Relaxed point defects in BaBiSn2 (R-3m)

Each is one defect in a periodic cell, named by the atoms that it adds and removes. Nearby atoms may have rearranged, and its site needn't be the most stable one. Unless it was free, the lattice is the bulk crystal's, which may come from another functional.

One Bi vacancy (Ba18Bi17Sn36), relaxed in r2SCAN+rVV10:
71
Lattice="0 12.6494 0 10.9547 -18.9741 0 -3.6516 -2.1082 -16.8079" pbc="T T T"
Bi 3.63 -12.84 -15.408
Bi 1.946 -9.351 -15.419
Bi 5.413 -9.434 -15.405
Bi -0.051 -6.276 -15.381
Bi -1.867 -3.303 -15.398
Bi 1.955 -3.012 -15.404
Bi 7.364 -18.862 -15.318
Bi -1.88 3.034 -15.319
Ba 7.217 -12.763 -15.231
Ba 3.689 -6.174 -15.224
Ba 0.028 0.001 -15.169
Sn 7.333 -15.161 -12.555
Sn 5.167 -11.4 -12.588
Sn 3.671 -8.78 -12.646
Sn 1.507 -5.076 -12.58
Sn 5.855 -5.064 -12.583
Sn 0.039 -2.499 -12.603
Sn -2.119 1.223 -12.557
Sn 2.195 1.231 -12.586
Sn -1.518 7.556 -12.644
Ba 7.326 -8.436 -12.404
Ba 3.708 -2.129 -12.372
Ba 0.034 4.212 -12.417
Sn 8.809 -15.978 -9.798
Ba 7.319 -12.634 -9.769
Sn 5.172 -9.676 -9.791
Ba 3.653 -6.335 -9.773
Sn 7.293 -5.954 -9.8
Sn 1.525 -3.333 -9.801
Ba -0.01 0.003 -9.757
Sn 3.647 0.356 -9.822
Sn 2.157 2.981 -9.797
Sn 0.028 6.694 -9.788
Sn -1.49 9.302 -9.773
Sn 5.789 -3.339 -9.734
Ba 7.305 -8.427 -7.071
Sn 2.134 1.247 -7.065
Ba -0.005 4.205 -7.065
Sn 8.81 -17.736 -6.958
Sn 7.295 -15.133 -7.032
Sn 5.143 -11.402 -7.045
Sn 3.637 -8.781 -7.039
Sn 1.499 -5.101 -7.018
Sn 5.79 -5.095 -7.044
Sn -0.006 -2.483 -7.024
Ba 3.635 -2.106 -7.018
Sn -1.513 7.562 -7.022
Ba 7.266 -12.653 -4.468
Ba 3.661 -6.326 -4.395
Ba 0.012 -0.016 -4.391
Sn 5.137 -9.665 -4.297
Sn 8.82 -15.991 -4.199
Sn 9.448 -9.707 -4.237
Sn 7.318 -5.956 -4.191
Sn 5.832 -3.355 -4.224
Sn 3.631 0.38 -4.223
Sn 2.127 2.995 -4.223
Sn -0.019 6.674 -4.219
Sn 1.495 -3.375 -4.143
Ba 7.283 -8.501 -1.622
Ba 3.699 -2.1 -1.59
Ba -0.024 4.227 -1.574
Bi 5.386 1.069 -1.479
Bi 8.958 -11.713 -1.408
Bi 5.482 -5.325 -1.363
Bi 9.079 -5.316 -1.441
Bi 7.315 -1.956 -1.43
Bi 1.893 1.129 -1.426
Bi 3.593 4.169 -1.409
Bi 1.855 7.408 -1.415
Bi 0.018 10.49 -1.405
